Relaxed structures from a DFT study of these cases:
- perovskite CaTiO3 with 6 Y for Ca and 6 Al for Ti in 8 formula units; one quasi-random cell, stress-free
- perovskite YAlO3; stress-free

They can include metastable forms, forms that only their symmetry keeps from distorting, and reference structures, such as a clean host or a free molecule. Many lattices were held, and may come from another functional. Learned potentials proposed many of the starting structures, and made any amorphous part.

A crystal, started in the perovskite structure (6 Al, 2 Ca, 24 O, 2 Ti and 6 Y atoms), loosely relaxed in PBEsol with the lattice free:
40
Lattice="7.4746 -0.1123 0.0023 -0.1122 7.4683 0.0034 0.0023 0.0034 7.4228" pbc="T T T"
O 2.244 2.053 0.009
O 1.616 5.239 0.011
O 5.125 3.639 1.533
O 3.644 5.916 1.54
O 1.54 -0.021 1.568
O -0.021 2.229 1.587
Ti 5.618 1.779 1.821
Ti 5.554 5.509 1.821
Al 1.838 1.829 1.857
Al 1.782 5.582 1.858
O 3.699 1.448 2.224
O 2.165 3.705 2.19
O -0.069 5.275 2.245
O 5.828 7.377 2.297
O 1.473 1.639 3.714
O 5.801 2.237 3.733
O 5.076 5.245 3.738
O 2.024 5.935 3.721
Y 3.805 3.397 3.764
Y 0.234 3.566 3.761
Y 0.108 7.236 3.77
Y 3.853 7.234 3.784
O 3.719 1.491 5.237
O -0.078 5.302 5.212
O 5.792 7.367 5.173
O 2.135 3.705 5.277
Al 1.821 1.832 5.584
Al 5.602 1.777 5.584
Al 5.534 5.497 5.574
Al 1.781 5.582 5.584
O -0.03 2.183 5.821
O 1.482 7.446 5.84
O 5.173 3.644 5.901
O 3.658 5.88 5.903
Ca 7.269 3.766 7.335
Y 3.414 0.08 7.403
Ca 7.383 0.102 7.356
O 5.323 1.333 7.415
Y 3.482 3.934 7.381
O 5.885 5.731 7.421

A crystal, started in the perovskite structure (Al3CaTiY3O12), loosely relaxed in PBEsol with the lattice free:
{"group": "Pm", "cell": {"a": 7.462, "b": 7.422, "c": 7.477, "beta": 91.61}, "sites": [["Al", "2c", 0.2456, 0.2505, 0.7644], ["Al", "2c", 0.246, 0.2493, 0.2594], ["Al", "2c", 0.7489, 0.2487, 0.2608], ["Ca", "1a", 0.9881, 0, 0.0491], ["Ca", "1b", 0.0282, 0.5, 0.9901], ["O", "1a", 0.2099, 0, 0.7057], ["O", "1a", 0.295, 0, 0.2934], ["O", "1a", 0.7172, 0, 0.2066], ["O", "1a", 0.8099, 0, 0.7916], ["O", "1b", 0.2105, 0.5, 0.2398], ["O", "1b", 0.2847, 0.5, 0.8076], ["O", "1b", 0.6757, 0.5, 0.7257], ["O", "1b", 0.7752, 0.5, 0.3236], ["O", "2c", 0.2127, 0.2087, 0.0115], ["O", "2c", 0.2946, 0.2888, 0.5127], ["O", "2c", 0.4957, 0.1958, 0.8046], ["O", "2c", 0.4991, 0.2921, 0.2191], ["O", "2c", 0.7024, 0.199, 0.5095], ["O", "2c", 0.7817, 0.3022, 0.0128], ["O", "2c", 0.9975, 0.2973, 0.7118], ["O", "2c", 0.9979, 0.2149, 0.3102], ["Ti", "2c", 0.7508, 0.2512, 0.7665], ["Y", "1a", 0.4612, 0, 0.0384], ["Y", "1a", 0.4682, 0, 0.5426], ["Y", "1a", 0.9684, 0, 0.5225], ["Y", "1b", 0.0353, 0.5, 0.4836], ["Y", "1b", 0.5076, 0.5, 0.4686], ["Y", "1b", 0.5167, 0.5, 0.9986]]}

A crystal, started in the perovskite structure (Al3CaTiY3O12), relaxed in PBEsol with the lattice free:
{"group": "Pm", "cell": {"a": 7.462, "b": 7.422, "c": 7.481, "beta": 91.59}, "sites": [["Al", "2c", 0.246, 0.2498, 0.2416], ["Al", "2c", 0.7476, 0.2498, 0.7424], ["Al", "2c", 0.7506, 0.2494, 0.2393], ["Ca", "1a", 0.9675, 0, 0.019], ["Ca", "1b", 0.0161, 0.5, 0.9828], ["O", "1a", 0.2285, 0, 0.1885], ["O", "1a", 0.3183, 0, 0.7789], ["O", "1a", 0.7108, 0, 0.6856], ["O", "1a", 0.7852, 0, 0.2717], ["O", "1b", 0.1846, 0.5, 0.7039], ["O", "1b", 0.2776, 0.5, 0.3045], ["O", "1b", 0.7012, 0.5, 0.2136], ["O", "1b", 0.7768, 0.5, 0.7881], ["O", "2c", 0.2056, 0.1957, 0.4915], ["O", "2c", 0.2956, 0.2974, 0.9947], ["O", "2c", 0.4975, 0.3002, 0.6943], ["O", "2c", 0.4982, 0.2115, 0.288], ["O", "2c", 0.6971, 0.2149, 0.9901], ["O", "2c", 0.7924, 0.2913, 0.4918], ["O", "2c", 0.9961, 0.1973, 0.7783], ["O", "2c", 0.9985, 0.2906, 0.2081], ["Ti", "2c", 0.2417, 0.2501, 0.7467], ["Y", "1a", 0.4678, 0, 0.5039], ["Y", "1a", 0.487, 0, 0.0362], ["Y", "1a", 0.9656, 0, 0.5152], ["Y", "1b", 0.0099, 0.5, 0.4492], ["Y", "1b", 0.5303, 0.5, 0.9611], ["Y", "1b", 0.5354, 0.5, 0.4674]]}

A crystal, started in the perovskite structure (Al3CaTiY3O12), relaxed in r2SCAN+rVV10 with the lattice free:
{"group": "Pm", "cell": {"a": 7.457, "b": 7.424, "c": 7.473, "beta": 91.29}, "sites": [["Al", "2c", 0.2456, 0.2496, 0.2414], ["Al", "2c", 0.748, 0.2501, 0.7426], ["Al", "2c", 0.7505, 0.2494, 0.2393], ["Ca", "1a", 0.9687, 0, 0.0184], ["Ca", "1b", 0.0138, 0.5, 0.9843], ["O", "1a", 0.2298, 0, 0.1907], ["O", "1a", 0.3166, 0, 0.7783], ["O", "1a", 0.7114, 0, 0.6891], ["O", "1a", 0.7807, 0, 0.2714], ["O", "1b", 0.1866, 0.5, 0.7037], ["O", "1b", 0.2756, 0.5, 0.3015], ["O", "1b", 0.7051, 0.5, 0.2148], ["O", "1b", 0.777, 0.5, 0.7854], ["O", "2c", 0.2071, 0.1972, 0.4909], ["O", "2c", 0.294, 0.2964, 0.9952], ["O", "2c", 0.498, 0.2144, 0.2861], ["O", "2c", 0.4984, 0.2989, 0.6961], ["O", "2c", 0.6994, 0.2165, 0.9904], ["O", "2c", 0.7905, 0.289, 0.4918], ["O", "2c", 0.9957, 0.1988, 0.7775], ["O", "2c", 0.9983, 0.2872, 0.2096], ["Ti", "2c", 0.2417, 0.25, 0.7467], ["Y", "1a", 0.4716, 0, 0.5022], ["Y", "1a", 0.4886, 0, 0.0339], ["Y", "1a", 0.9664, 0, 0.5123], ["Y", "1b", 0.0079, 0.5, 0.4511], ["Y", "1b", 0.5298, 0.5, 0.9638], ["Y", "1b", 0.5326, 0.5, 0.4678]]}

A crystal, started in the perovskite structure (Al3CaTiY3O12), relaxed in LDA with the lattice free:
{"group": "Pm", "cell": {"a": 7.399, "b": 7.357, "c": 7.415, "beta": 91.58}, "sites": [["Al", "2c", 0.2458, 0.2499, 0.2415], ["Al", "2c", 0.7478, 0.2496, 0.7426], ["Al", "2c", 0.7506, 0.2495, 0.239], ["Ca", "1a", 0.9669, 0, 0.0194], ["Ca", "1b", 0.0168, 0.5, 0.9825], ["O", "1a", 0.2282, 0, 0.189], ["O", "1a", 0.3186, 0, 0.7788], ["O", "1a", 0.7104, 0, 0.6865], ["O", "1a", 0.7837, 0, 0.2712], ["O", "1b", 0.1843, 0.5, 0.7044], ["O", "1b", 0.2772, 0.5, 0.3042], ["O", "1b", 0.7024, 0.5, 0.2138], ["O", "1b", 0.778, 0.5, 0.7872], ["O", "2c", 0.2056, 0.1961, 0.4913], ["O", "2c", 0.2955, 0.2975, 0.9951], ["O", "2c", 0.4977, 0.3003, 0.6947], ["O", "2c", 0.4981, 0.2123, 0.2878], ["O", "2c", 0.6973, 0.2154, 0.99], ["O", "2c", 0.7923, 0.2904, 0.4918], ["O", "2c", 0.996, 0.1966, 0.7787], ["O", "2c", 0.9984, 0.2901, 0.2076], ["Ti", "2c", 0.2418, 0.2499, 0.7469], ["Y", "1a", 0.468, 0, 0.5038], ["Y", "1a", 0.4872, 0, 0.0362], ["Y", "1a", 0.9654, 0, 0.5149], ["Y", "1b", 0.0097, 0.5, 0.4496], ["Y", "1b", 0.5304, 0.5, 0.9609], ["Y", "1b", 0.5354, 0.5, 0.4672]]}
